Relaxed structures: Pm-3m ThTe(111) on P63/mmc Ru(0001)

1 cell of ThTe(111) on 4 of Ru(0001), with [01-1] along [11-20]; the film is strained by −0.9% and −0.9% in the plane and +0.9% along its normal. The learned potential PET-MAD placed the film on the substrate, for up to three pairs of terminations. DFT then relaxed up to 6 Å on each side of the interface, with the rest of the substrate held and the rest of the film rigid, and the same atoms of each slab alone.

The interface (24 Ru, 6 Te and 6 Th atoms), relaxed in r2SCAN+rVV10:
36
Lattice="5.3983 0 0 -2.6992 4.6751 0 0 0 38.4" pbc="T T F"
Ru 0.001 1.557 6.822
Ru 2.7 1.557 6.822
Ru -1.349 3.895 6.822
Ru 1.35 3.895 6.822
Ru 1.35 0.779 8.874
Ru 4.049 0.779 8.874
Ru 0 3.117 8.874
Ru 2.699 3.117 8.874
Ru -0.001 1.557 11.026
Ru 2.699 1.557 11.026
Ru -1.35 3.895 11.026
Ru 1.349 3.895 11.026
Ru 1.338 0.805 13.161
Ru 4.039 0.783 13.152
Ru 0.001 3.115 13.156
Ru 2.669 3.111 13.161
Ru -1.359 3.899 15.18
Ru -0.021 1.562 15.3
Ru 2.707 1.552 15.307
Ru 1.335 3.91 15.3
Ru 1.33 0.725 17.33
Ru -0.066 3.153 17.345
Ru 2.734 3.158 17.331
Ru 4.032 0.787 17.462
Th 1.386 2.309 19.551
Te 4.076 0.757 20.682
Th -1.325 3.875 21.83
Te 1.372 2.318 22.993
Th 4.073 0.758 24.008
Te -1.324 3.874 25.181
Th 1.376 2.316 26.304
Te 4.073 0.757 27.422
Th -1.327 3.869 28.544
Te 1.37 2.312 29.552
Th 4.069 0.75 30.708
Te -1.333 3.87 31.84

The strained slab of Pm-3m ThTe(111) alone (6 Te and 6 Th atoms), relaxed in r2SCAN+rVV10:
12
Lattice="5.3983 0 0 -2.6992 4.6751 0 0 0 25.6" pbc="T T F"
Th 1.356 2.328 6.749
Te 4.067 0.763 7.524
Th -1.333 3.88 8.75
Te 1.36 2.326 9.902
Th 4.062 0.767 10.96
Te -1.337 3.884 12.114
Th 1.362 2.325 13.236
Te 4.06 0.766 14.355
Th -1.341 3.878 15.476
Te 1.357 2.321 16.484
Th 4.055 0.76 17.64
Te -1.346 3.879 18.773

The interface (24 Ru, 6 Te and 6 Th atoms), relaxed in r2SCAN+rVV10:
36
Lattice="5.3983 0 0 -2.6992 4.6751 0 0 0 38.4" pbc="T T F"
Ru 0.001 1.557 7.027
Ru 2.7 1.557 7.027
Ru -1.349 3.895 7.027
Ru 1.35 3.895 7.027
Ru 1.35 0.779 9.079
Ru 4.049 0.779 9.079
Ru 0 3.117 9.079
Ru 2.699 3.117 9.079
Ru -0.001 1.557 11.231
Ru 2.699 1.557 11.231
Ru -1.35 3.895 11.231
Ru 1.349 3.895 11.231
Ru 2.693 3.119 13.336
Ru 1.347 0.779 13.373
Ru 4.032 0.776 13.369
Ru -0.007 3.131 13.369
Ru -0.01 1.563 15.423
Ru 2.696 1.563 15.503
Ru -1.356 3.894 15.503
Ru 1.356 3.891 15.505
Ru 2.699 3.116 17.543
Ru 1.379 0.761 17.574
Ru 4.001 0.76 17.58
Ru -0.009 3.166 17.579
Te -0.009 1.563 19.705
Th 2.691 0.004 20.191
Te 2.696 3.119 21.762
Th -0.001 1.56 22.797
Te 2.7 0 23.968
Th 2.701 3.116 25.033
Te 0.002 1.558 26.155
Th -0.001 4.67 27.293
Te 2.696 3.114 28.325
Th -0.006 1.556 29.456
Te -0.002 4.67 30.787
Th 2.697 3.11 31.428

The strained slab of Pm-3m ThTe(111) alone (6 Te and 6 Th atoms), relaxed in r2SCAN+rVV10:
12
Lattice="5.3983 0 0 -2.6992 4.6751 0 0 0 25.6" pbc="T T F"
Te 0.024 1.554 6.837
Th 0.021 4.672 7.934
Te 2.727 3.11 9.107
Th 0.03 1.55 10.117
Te 0.026 4.669 11.244
Th 2.724 3.112 12.369
Te 0.025 1.553 13.491
Th 0.023 4.665 14.63
Te 2.72 3.11 15.661
Th 0.018 1.552 16.792
Te 0.022 4.665 18.123
Th 2.721 3.106 18.764
